Relaxed structures: P-3m1 Ag2BaS2(10-11) on Pm-3m Mg3NF3(100)

2 cells of Ag2BaS2(10-11) on 4 of Mg3NF3(100), with [1-210] along [010]; the film is strained by +2.9% and −3.9% in the plane and −0.2% along its normal. The learned potential PET-MAD placed the film on the substrate, for up to three pairs of terminations. DFT then relaxed up to 6 Å on each side of the interface, with the rest of the substrate held and the rest of the film rigid, and the same atoms of each slab alone.

The interface (28 Ag, 14 Ba, 60 F, 60 Mg, 20 N and 28 S atoms), relaxed in r2SCAN+rVV10:
210
Lattice="4.1812 0 0 0 16.7249 0 0 0 56" pbc="T T F"
F 4.177 4.178 6.912
F 4.177 8.36 6.912
F 4.177 12.541 6.912
F 4.177 16.722 6.912
Mg 4.176 2.087 7.122
Mg 2.086 4.178 7.123
Mg 4.176 6.269 7.122
Mg 2.086 8.359 7.123
Mg 4.176 10.45 7.122
Mg 2.086 12.54 7.123
Mg 4.176 14.631 7.122
Mg 2.086 16.722 7.123
N 2.085 2.088 7.161
N 2.085 6.269 7.161
N 2.085 10.45 7.161
N 2.085 14.631 7.161
Mg 2.087 2.088 9.253
F 4.178 2.087 9.26
F 2.086 4.179 9.26
Mg 2.087 6.269 9.253
F 4.178 6.269 9.26
F 2.086 8.36 9.26
F 4.178 10.45 9.26
Mg 2.087 10.45 9.253
F 2.086 12.541 9.26
Mg 2.087 14.632 9.253
F 4.178 14.631 9.26
F 2.086 16.723 9.26
F 0 0 11.366
Mg 2.091 -0.001 11.354
N 2.09 2.089 11.362
Mg 4.18 2.089 11.355
F 0 4.181 11.366
Mg 2.091 4.18 11.354
N 2.09 6.271 11.362
Mg 4.18 6.27 11.355
F 0 8.362 11.366
Mg 2.091 8.361 11.354
N 2.09 10.452 11.362
Mg 4.18 10.451 11.355
F 0 12.543 11.366
Mg 2.091 12.542 11.354
N 2.09 14.633 11.362
Mg 4.18 14.633 11.355
F 2.091 0 13.457
F 0 2.091 13.457
Mg 2.091 2.091 13.457
F 2.091 4.181 13.457
F 0 6.272 13.457
Mg 2.091 6.272 13.457
F 2.091 8.363 13.457
F 0 10.453 13.457
Mg 2.091 10.453 13.457
F 2.091 12.544 13.457
F 0 14.634 13.457
Mg 2.091 14.634 13.457
F 0 0 15.547
Mg 2.091 0 15.547
Mg 0 2.091 15.547
N 2.091 2.091 15.547
F 0 4.181 15.547
Mg 2.091 4.181 15.547
Mg 0 6.272 15.547
N 2.091 6.272 15.547
F 0 8.363 15.547
Mg 2.091 8.363 15.547
Mg 0 10.453 15.547
N 2.091 10.453 15.547
F 0 12.544 15.547
Mg 2.091 12.544 15.547
Mg 0 14.634 15.547
N 2.091 14.634 15.547
F 2.091 0 17.638
F 0 2.091 17.638
Mg 2.091 2.091 17.638
F 2.091 4.181 17.638
F 0 6.272 17.638
Mg 2.091 6.272 17.638
F 2.091 8.363 17.638
F 0 10.453 17.638
Mg 2.091 10.453 17.638
F 2.091 12.544 17.638
F 0 14.634 17.638
Mg 2.091 14.634 17.638
F 0 0 19.729
Mg 2.091 0 19.729
Mg 0 2.091 19.729
N 2.091 2.091 19.729
F 0 4.181 19.729
Mg 2.091 4.181 19.729
Mg 0 6.272 19.729
N 2.091 6.272 19.729
F 0 8.363 19.729
Mg 2.091 8.363 19.729
Mg 0 10.453 19.729
N 2.091 10.453 19.729
F 0 12.544 19.729
Mg 2.091 12.544 19.729
Mg 0 14.634 19.729
N 2.091 14.634 19.729
F 2.061 0.003 21.832
Mg 2.061 2.08 21.833
F 4.152 2.088 21.837
F 2.092 4.18 21.828
F 0.036 6.277 21.824
Mg 2.128 6.285 21.822
F 2.122 8.366 21.832
Mg 2.122 10.442 21.833
F 0.031 10.45 21.837
F 2.091 12.543 21.827
Mg 2.055 14.647 21.822
F 4.147 14.64 21.824
F 4.122 0.003 23.929
N 2.035 2.087 23.946
Mg 4.126 2.081 23.95
F 0.003 4.184 23.921
Mg 2.093 4.179 23.894
Mg 0.068 6.286 23.909
N 2.16 6.28 23.917
F 0.063 8.365 23.929
Mg 0.058 10.444 23.949
N 2.15 10.449 23.946
F 0 12.547 23.922
Mg 2.092 12.541 23.894
N 2.025 14.642 23.917
Mg 4.117 14.649 23.909
Mg 2.031 0.006 23.957
Mg 2.153 8.368 23.957
F 2.077 4.185 25.943
F 2.108 12.547 25.943
F 4.046 1.972 26.042
Mg 2.253 6.181 25.991
F 0.162 6.399 25.985
F 0.14 10.335 26.042
Mg 1.934 14.543 25.991
F 4.025 14.76 25.985
Mg 1.964 2.198 26.059
F 2.245 8.358 26.13
Mg 2.221 10.56 26.058
F 1.942 16.72 26.131
Ba 0.432 8.329 28.118
Ba 3.755 16.691 28.118
Ag 0.472 4.496 28.248
Ag 3.72 12.853 28.245
S 2.611 6.053 28.512
S 1.577 14.414 28.511
S 1.575 2.199 28.671
S 2.612 10.561 28.67
Ag 2.682 3.93 30.028
Ag 1.511 12.295 30.028
Ag 3.082 6.625 31.071
Ag 1.121 14.991 31.066
S 0.973 7.921 31.709
S 3.228 16.284 31.709
Ba 1.087 1.77 31.936
Ba 3.113 10.134 31.934
S 3.182 4.094 32.378
S 1.017 12.457 32.379
Ag 1.054 5.568 32.981
Ag 3.144 13.931 32.981
Ag 3.148 0.065 34.391
Ag 1.057 8.428 34.391
S 1.057 1.445 35.121
S 3.147 9.808 35.121
Ba 3.147 3.711 35.353
Ba 1.056 12.074 35.353
S 1.054 5.974 35.584
S 3.144 14.336 35.584
Ag 3.144 7.366 36.314
Ag 1.054 15.729 36.314
Ag 1.057 1.863 37.724
Ag 3.148 10.226 37.724
S 3.147 3.243 38.454
S 1.057 11.605 38.454
Ba 1.056 5.509 38.686
Ba 3.147 13.871 38.686
S 3.144 7.771 38.916
S 1.054 16.134 38.916
Ag 3.144 0.802 39.647
Ag 1.054 9.164 39.647
Ag 3.148 3.661 41.057
Ag 1.057 12.023 41.057
S 1.057 5.041 41.787
S 3.147 13.403 41.787
Ba 3.147 7.307 42.019
Ba 1.056 15.669 42.019
S 3.144 1.207 42.249
S 1.054 9.569 42.249
Ag 1.054 2.599 42.98
Ag 3.144 10.962 42.98
Ag 1.057 5.459 44.39
Ag 3.148 13.821 44.39
S 3.147 6.874 45.066
S 1.057 15.236 45.066
Ba 3.145 0.833 45.349
Ba 1.055 9.195 45.349
S 1.054 3.095 45.657
S 3.145 11.457 45.657
Ag 3.144 4.527 46.487
Ag 1.053 12.889 46.487
Ag 3.149 7.48 47.531
Ag 1.058 15.842 47.531
S 3.148 0.345 48.463
S 1.057 8.707 48.463
Ba 1.058 2.614 48.778
Ba 3.148 10.976 48.778
Ag 1.058 6.162 48.907
Ag 3.148 14.525 48.907
S 3.148 4.802 49.087
S 1.058 13.165 49.087

The strained slab of P-3m1 Ag2BaS2(10-11) alone (28 Ag, 14 Ba and 28 S atoms), relaxed in r2SCAN+rVV10:
70
Lattice="4.1812 0 0 0 16.7249 0 0 0 34.56" pbc="T T F"
S 3.148 6.214 6.909
S 1.057 14.576 6.909
Ag 1.058 4.863 7.09
Ag 3.148 13.225 7.089
Ba 3.148 0.04 7.202
Ba 1.057 8.402 7.203
S 1.057 2.314 7.502
S 3.148 10.676 7.502
Ag 3.148 3.527 8.415
Ag 1.057 11.89 8.415
Ag 3.147 6.453 9.494
Ag 1.057 14.816 9.494
S 1.057 7.909 10.316
S 3.148 16.271 10.316
Ba 1.058 1.809 10.624
Ba 3.148 10.171 10.624
S 3.148 4.134 10.89
S 1.057 12.496 10.89
Ag 1.057 5.559 11.577
Ag 3.147 13.922 11.577
Ag 3.151 0.056 12.987
Ag 1.06 8.419 12.987
S 1.06 1.436 13.717
S 3.15 9.799 13.717
Ba 3.149 3.702 13.949
Ba 1.059 12.065 13.949
S 1.056 5.965 14.18
S 3.147 14.327 14.18
Ag 3.147 7.357 14.91
Ag 1.057 15.72 14.91
Ag 1.06 1.854 16.32
Ag 3.151 10.216 16.32
S 3.15 3.234 17.05
S 1.06 11.596 17.05
Ba 1.059 5.5 17.282
Ba 3.149 13.862 17.282
S 3.147 7.762 17.513
S 1.056 16.125 17.513
Ag 3.147 0.792 18.243
Ag 1.057 9.155 18.243
Ag 3.151 3.652 19.653
Ag 1.06 12.014 19.653
S 1.06 5.032 20.383
S 3.15 13.394 20.383
Ba 3.149 7.298 20.615
Ba 1.059 15.66 20.615
S 3.147 1.198 20.846
S 1.056 9.56 20.846
Ag 1.057 2.59 21.576
Ag 3.147 10.953 21.576
Ag 1.06 5.45 22.986
Ag 3.151 13.812 22.986
S 3.15 6.865 23.663
S 1.059 15.227 23.663
Ba 3.148 0.824 23.945
Ba 1.057 9.186 23.945
S 1.057 3.086 24.253
S 3.147 11.448 24.253
Ag 3.146 4.517 25.083
Ag 1.056 12.88 25.083
Ag 3.152 7.471 26.127
Ag 1.061 15.833 26.127
S 3.151 0.336 27.06
S 1.06 8.698 27.06
Ba 1.06 2.605 27.374
Ba 3.151 10.967 27.374
Ag 1.06 6.153 27.503
Ag 3.151 14.515 27.503
S 3.151 4.793 27.683
S 1.06 13.155 27.683

The interface (28 Ag, 14 Ba, 60 F, 60 Mg, 20 N and 28 S atoms), relaxed in r2SCAN+rVV10:
210
Lattice="4.1812 0 0 0 16.7249 0 0 0 56" pbc="T T F"
F 4.176 2.088 6.784
F 2.084 4.179 6.783
F 4.176 6.27 6.784
F 2.084 8.361 6.783
F 4.176 10.451 6.784
F 2.084 12.542 6.783
F 4.176 14.632 6.784
F 2.084 16.723 6.783
Mg 2.087 2.087 6.853
Mg 2.087 6.268 6.853
Mg 2.087 10.449 6.853
Mg 2.087 14.631 6.853
N 2.087 2.088 8.906
Mg 4.178 2.087 8.88
Mg 2.085 4.179 8.879
F 4.178 4.179 8.918
N 2.087 6.269 8.906
Mg 4.178 6.269 8.88
Mg 2.085 8.36 8.879
F 4.178 8.361 8.918
Mg 4.178 10.45 8.88
N 2.087 10.451 8.906
Mg 2.085 12.541 8.879
F 4.178 12.542 8.918
N 2.087 14.632 8.906
Mg 4.178 14.631 8.88
Mg 2.085 16.723 8.879
F 4.178 16.723 8.918
F 2.087 -0.001 10.998
Mg 2.089 2.089 10.997
F 4.179 2.089 10.998
F 2.087 4.18 10.998
Mg 2.089 6.271 10.997
F 4.179 6.271 10.998
F 2.087 8.362 10.998
Mg 2.089 10.452 10.997
F 4.179 10.452 10.998
F 2.087 12.543 10.998
Mg 2.089 14.633 10.997
F 4.179 14.633 10.998
F 0 0 13.093
Mg 2.091 0 13.093
Mg 0 2.091 13.093
N 2.091 2.091 13.093
F 0 4.181 13.093
Mg 2.091 4.181 13.093
Mg 0 6.272 13.093
N 2.091 6.272 13.093
F 0 8.363 13.093
Mg 2.091 8.363 13.093
Mg 0 10.453 13.093
N 2.091 10.453 13.093
F 0 12.544 13.093
Mg 2.091 12.544 13.093
Mg 0 14.634 13.093
N 2.091 14.634 13.093
F 2.091 0 15.184
F 0 2.091 15.184
Mg 2.091 2.091 15.184
F 2.091 4.181 15.184
F 0 6.272 15.184
Mg 2.091 6.272 15.184
F 2.091 8.363 15.184
F 0 10.453 15.184
Mg 2.091 10.453 15.184
F 2.091 12.544 15.184
F 0 14.634 15.184
Mg 2.091 14.634 15.184
F 0 0 17.275
Mg 2.091 0 17.275
Mg 0 2.091 17.275
N 2.091 2.091 17.275
F 0 4.181 17.275
Mg 2.091 4.181 17.275
Mg 0 6.272 17.275
N 2.091 6.272 17.275
F 0 8.363 17.275
Mg 2.091 8.363 17.275
Mg 0 10.453 17.275
N 2.091 10.453 17.275
F 0 12.544 17.275
Mg 2.091 12.544 17.275
Mg 0 14.634 17.275
N 2.091 14.634 17.275
F 2.091 0 19.365
F 0 2.091 19.365
Mg 2.091 2.091 19.365
F 2.091 4.181 19.365
F 0 6.272 19.365
Mg 2.091 6.272 19.365
F 2.091 8.363 19.365
F 0 10.453 19.365
Mg 2.091 10.453 19.365
F 2.091 12.544 19.365
F 0 14.634 19.365
Mg 2.091 14.634 19.365
F 0.002 0 21.436
Mg 0.001 14.635 21.438
Mg 0.002 2.08 21.468
N 2.092 2.087 21.476
F 0.001 4.179 21.49
Mg 2.092 4.17 21.482
Mg 0.002 6.272 21.451
N 2.092 6.269 21.472
F 0.002 8.36 21.477
Mg 2.092 8.374 21.48
Mg 0.002 10.464 21.463
N 2.092 10.459 21.468
F 0.002 12.55 21.454
Mg 2.092 12.557 21.467
N 2.092 14.636 21.455
Mg 2.092 16.714 21.452
F 2.093 12.601 23.547
F 2.093 16.692 23.506
F 0.003 2.001 23.607
Mg 2.093 1.962 23.58
F 2.093 4.184 23.577
F 0.002 6.281 23.589
Mg 2.093 6.286 23.559
F 2.093 8.334 23.58
F 0.003 10.504 23.554
Mg 2.093 10.549 23.567
F 0.002 14.665 23.552
Mg 2.093 14.659 23.571
F 0.004 4.168 25.499
Mg 0.004 14.656 25.507
Mg 2.094 4.161 25.594
Mg 0.003 6.271 25.622
F 0.003 8.343 25.627
Mg 0.004 10.459 25.634
N 2.094 10.468 25.637
N 2.094 2.048 25.692
Mg 0.004 2.071 25.682
Mg 2.094 8.412 25.66
N 2.094 14.657 25.748
N 2.094 6.268 25.775
F 0.004 12.604 25.895
Mg 2.095 12.531 26.005
F 0.004 16.708 26.12
Mg 2.095 16.704 26.229
Ag 2.091 2.571 28.005
S 0.002 3.917 28.636
Ba 2.094 6.123 28.73
Ag 0.005 10.943 28.695
S 2.095 12.304 28.68
Ba 0.005 14.526 28.772
S 2.096 0.078 28.979
S 0.004 8.408 29.005
Ag 0.004 1.496 29.808
Ag 2.095 9.582 29.951
Ag 0.006 4.347 31.18
Ag 2.098 12.722 31.258
S 2.096 5.737 31.932
S 0.007 14.141 31.897
Ba 2.097 16.407 32.126
Ba 0.006 7.967 32.171
S 0.006 1.935 32.396
S 2.097 10.296 32.405
Ag 2.096 3.368 33.118
Ag 0.006 11.731 33.118
Ag 2.1 6.228 34.528
Ag 0.009 14.59 34.528
S 0.009 7.607 35.259
S 2.099 15.97 35.259
Ba 0.008 1.511 35.49
Ba 2.098 9.873 35.49
S 2.096 3.774 35.721
S 0.005 12.136 35.721
Ag 0.006 5.166 36.451
Ag 2.096 13.529 36.451
Ag 0.009 8.025 37.861
Ag 2.1 16.388 37.861
S 0.009 1.043 38.592
S 2.099 9.405 38.592
Ba 2.098 3.309 38.823
Ba 0.008 11.671 38.823
S 0.005 5.572 39.054
S 2.096 13.934 39.054
Ag 2.096 6.964 39.784
Ag 0.006 15.326 39.784
Ag 0.009 1.461 41.194
Ag 2.1 9.823 41.194
S 2.099 2.841 41.925
S 0.009 11.203 41.925
Ba 0.008 5.107 42.156
Ba 2.098 13.469 42.156
S 2.096 7.369 42.387
S 0.005 15.732 42.387
Ag 2.096 0.4 43.117
Ag 0.006 8.762 43.117
Ag 2.1 3.259 44.527
Ag 0.009 11.621 44.527
S 0.008 4.674 45.204
S 2.099 13.037 45.204
Ba 2.097 6.995 45.486
Ba 0.006 15.358 45.486
S 2.096 0.895 45.794
S 0.006 9.257 45.794
Ag 0.005 2.326 46.625
Ag 2.095 10.689 46.625
Ag 0.01 5.28 47.668
Ag 2.101 13.642 47.668
S 2.1 6.507 48.601
S 0.009 14.87 48.601
Ba 2.1 0.414 48.915
Ba 0.009 8.776 48.915
Ag 2.1 3.962 49.044
Ag 0.01 12.325 49.044
S 0.009 2.602 49.224
S 2.1 10.965 49.224
